Relaxed crystal structures

Zr4ON4 (C2/m), relaxed in r2SCAN:
{"group": "C2/m", "cell": {"a": 10.934, "b": 3.194, "c": 8.156, "beta": 123.26}, "sites": [["Zr", "4i", 0.2368, 0, 0.3213], ["Zr", "4i", 0.4108, 0, 0.126], ["O", "2a", 0, 0, 0], ["N", "4i", 0.1982, 0, 0.8104], ["N", "4i", 0.3779, 0, 0.6241]]}

ZnZr8N4 (I4/m), relaxed in r2SCAN:
{"group": "I4/m", "cell": {"a": 11.313, "c": 3.293}, "sites": [["Zn", "2a", 0, 0, 0], ["Zr", "8h", 0.0413, 0.3397, 0], ["Zr", "8h", 0.3177, 0.355, 0], ["N", "8h", 0.1545, 0.6833, 0]]}
